Relaxed point defects in ThPt3 (Pm-3m)

Each is one defect in a periodic cell, named by the atoms that it adds and removes. Nearby atoms may have rearranged, and its site needn't be the most stable one. Unless it was free, the lattice is the bulk crystal's, which may come from another functional.

One Pt vacancy (Pt35Th12), relaxed in r2SCAN:
47
Lattice="4.2168 8.4337 4.2168 4.2168 4.2168 -8.4337 -8.4337 4.2168 4.2168" pbc="T T T"
Th 4.216 4.295 -8.353
Pt 0.015 6.322 -6.327
Th 4.218 8.356 -4.297
Pt 2.107 2.125 -4.223
Pt -2.109 6.346 -4.206
Pt 2.089 6.314 -4.211
Th 0 8.434 -4.217
Pt 2.109 10.521 -4.227
Pt 6.325 10.542 -4.217
Pt -0.001 2.107 -2.092
Pt -2.103 4.218 -2.088
Pt 2.108 4.217 -2.108
Pt -4.221 6.345 -2.106
Pt 0 6.28 -2.069
Pt 4.218 6.326 -2.125
Pt -2.092 8.426 -2.101
Pt 2.109 8.414 -2.125
Pt -0.015 10.545 -2.107
Pt 4.19 10.495 -2.139
Pt 6.3 12.637 -2.105
Pt 2.108 12.651 -2.108
Th -4.218 8.499 -0.063
Th -4.229 4.233 -0.002
Pt -2.108 6.325 0
Pt 2.11 6.309 0.006
Th 0.012 8.418 0.002
Th 4.217 8.434 0
Pt -2.09 10.541 -0.003
Pt 2.101 10.536 -0.001
Th 4.205 12.642 0.007
Th 0.008 12.667 0.007
Th 0.001 4.152 0.063
Pt -6.326 4.236 2.125
Pt -2.125 4.224 2.101
Pt 0.004 6.306 2.106
Pt -4.217 6.371 2.069
Pt -2.114 8.433 2.088
Pt 2.123 8.431 2.128
Pt 0 10.542 2.108
Pt -2.123 12.653 2.088
Pt -6.306 6.336 4.211
Th -4.205 8.442 4.21
Th -0.008 8.417 4.21
Pt -2.101 10.548 4.218
Pt 2.09 10.544 4.22
Pt -6.3 8.447 6.322
Pt -4.19 10.59 6.356
